Relaxed structures from a DFT study of the aqueous cleavage of the Si-N bond of Si(NHSiH3)2F-NHSiH3 (a cluster model of silicon nitride) by H3PO4 with H3O⁺; 3 further explicit waters, its parts already together

They can include metastable forms and fragments. Learned potentials proposed many of the starting structures.

The reactants' complex (1 F, 24 H, 3 N, 8 O, 1 P and 4 Si atoms, charge +1, singlet), relaxed in B3LYP-D4 in a continuum of water:
41
pbc="F F F"
F 3.677 1.33 0.31
Si 2.421 0.53 -0.31
N 1.081 1.483 -0.621
Si 0.457 2.138 -2.11
N 1.992 -0.559 1.071
Si 3.054 -2.007 1.398
N 3.003 -0.357 -1.622
Si 2.186 -1.445 -2.719
O -1.718 -0.333 -1.074
P -1.73 -1.001 0.344
O -2.907 -2.041 0.408
O -2.139 0.09 1.396
O -0.434 -1.678 0.609
O -0.44 1.978 1.858
O 1.615 1.032 3.395
O -3.923 0.861 -1.691
O -5.287 -1.031 -0.167
H 0.52 1.742 0.206
H 1.315 3.235 -2.63
H -0.892 2.673 -1.824
H 0.388 1.091 -3.155
H 1.902 0.011 1.95
H 2.74 -2.992 0.348
H 2.684 -2.482 2.744
H 4.452 -1.542 1.332
H 4.015 -0.29 -1.764
H 0.794 -1.579 -2.241
H 2.201 -0.923 -4.106
H 2.861 -2.765 -2.705
H -2.556 0.19 -1.327
H -3.826 -1.685 0.209
H 1.01 -0.935 0.902
H -0.812 2.817 2.167
H 0.252 1.717 2.513
H -1.472 0.838 1.575
H 2.325 1.652 3.626
H 1.412 0.556 4.217
H -4.548 0.3 -1.177
H -4.003 1.751 -1.313
H -5.886 -1.633 -0.638
H -5.783 -0.735 0.614

The products' complex (1 F, 24 H, 3 N, 8 O, 1 P and 4 Si atoms, charge +1, singlet), relaxed in B3LYP-D4 in a continuum of water:
41
pbc="F F F"
F 0.291 -3.046 -2.149
Si 0.804 -1.716 -1.386
N 1.909 -2.041 -0.149
Si 1.673 -2.551 1.499
N 1.451 -0.712 -2.583
Si 2.506 0.663 -2.452
N 1.829 1.555 1.729
Si 1.475 3.256 1.127
O -0.421 0.025 1.5
P -1.083 0.074 0.134
O -2.583 0.078 0.118
O -0.609 -1.193 -0.71
O -0.444 1.319 -0.585
O -3.823 -1.006 2.239
O -1.603 -1.043 3.404
O -3.677 0.447 -2.367
O -1.356 1.728 -2.967
H 2.885 -2.063 -0.454
H 0.26 -2.944 1.681
H 2.551 -3.72 1.763
H 2.03 -1.492 2.474
H 1.081 -0.88 -3.522
H 3.689 0.492 -3.334
H 1.823 1.918 -2.847
H 2.952 0.759 -1.045
H 0.987 0.92 1.642
H 0.091 3.541 1.539
H 1.683 3.248 -0.327
H 2.453 4.112 1.825
H -1.041 -0.606 2.617
H -1.27 -1.948 3.543
H 2.597 1.103 1.213
H -3.462 -0.631 1.388
H -0.835 1.234 -3.619
H -4.181 -1.879 2.014
H 2.102 1.544 2.721
H -2.574 -1.112 3.002
H -3.81 -0.415 -2.79
H -3.361 0.242 -1.453
H -2.22 1.244 -2.895
H -0.767 1.497 -1.538

An intermediate (1 F, 24 H, 3 N, 8 O, 1 P and 4 Si atoms, charge +1, singlet), relaxed in B3LYP-D4 in a continuum of water:
41
pbc="F F F"
F 0.514 -2.463 -1.778
Si 0.517 -1.05 -0.813
N -1.202 -1.144 -0.646
Si -2.244 -2.366 -1.323
N 1.768 -1.642 0.196
Si 2.734 -0.827 1.379
N 1.116 -0.094 -2.31
Si -0.157 0.633 -3.399
O -1.523 1.973 0.288
P -0.001 1.873 0.537
O 0.568 0.525 0.126
O 0.628 3.004 -0.32
O 0.338 2.166 2.016
O -3.136 0.966 1.923
O 2.774 2.192 -1.504
O -1.714 -1.333 2.301
O -0.362 0.513 3.772
H -1.688 -0.306 -0.33
H -1.921 -3.71 -0.787
H -3.623 -2.007 -0.902
H -2.214 -2.429 -2.804
H 2.072 -2.589 -0.026
H 3.389 0.397 0.852
H 1.985 -0.452 2.6
H 3.801 -1.784 1.773
H 1.69 -0.736 -2.874
H -0.914 -0.493 -3.97
H 0.573 1.395 -4.431
H -0.985 1.506 -2.552
H -2.194 1.562 0.987
H -1.419 -1.489 1.379
H 1.502 2.76 -0.783
H 1.765 0.665 -2.016
H -3.997 0.825 1.5
H -2.776 0.065 2.112
H 3.47 1.95 -0.871
H 3.196 2.772 -2.158
H -0.795 -0.239 3.295
H -2.016 -2.19 2.64
H 0.048 1.465 2.744
H 0.434 0.137 4.179

An intermediate (1 F, 24 H, 3 N, 8 O, 1 P and 4 Si atoms, charge +1, singlet), relaxed in B3LYP-D4 in a continuum of water:
41
pbc="F F F"
F 0.068 -1.352 -2.411
Si 0.543 -0.867 -0.832
N 1.207 0.589 -1.463
Si 1.324 1.047 -3.126
N -1.285 -0.86 -0.396
Si -1.996 -2.482 0.004
N 1.308 -2.374 -0.516
Si 2.158 -2.883 0.904
O 0.842 0.173 3.328
P 0.495 0.696 1.9
O 1.461 1.932 1.79
O -0.954 1.074 1.728
O 0.911 -0.384 0.885
O -2.342 1.289 -2.116
O -1.592 2.725 -0.093
O 0.831 3.747 -0.086
O -0.495 -1.897 4.105
H -0.708 3.177 -0.254
H 2.022 2.36 -3.155
H 2.093 0.091 -3.961
H -0.003 1.231 -3.773
H -1.803 -0.417 -1.176
H -3.442 -2.258 0.209
H -1.343 -2.935 1.244
H -1.745 -3.381 -1.135
H 1.333 -3.024 -1.299
H 1.286 -3.023 2.095
H 3.293 -1.998 1.269
H 2.713 -4.228 0.594
H 0.313 -0.644 3.633
H 1.245 2.607 1.083
H -1.443 -0.222 0.406
H -1.789 1.383 -2.911
H -3.249 1.479 -2.408
H -1.862 2.197 -0.923
H 0.867 4.663 0.235
H -1.395 2.05 0.664
H 1.393 3.726 -0.878
H 1.675 1.214 -0.812
H -0.508 -2.542 3.379
H -1.428 -1.681 4.265
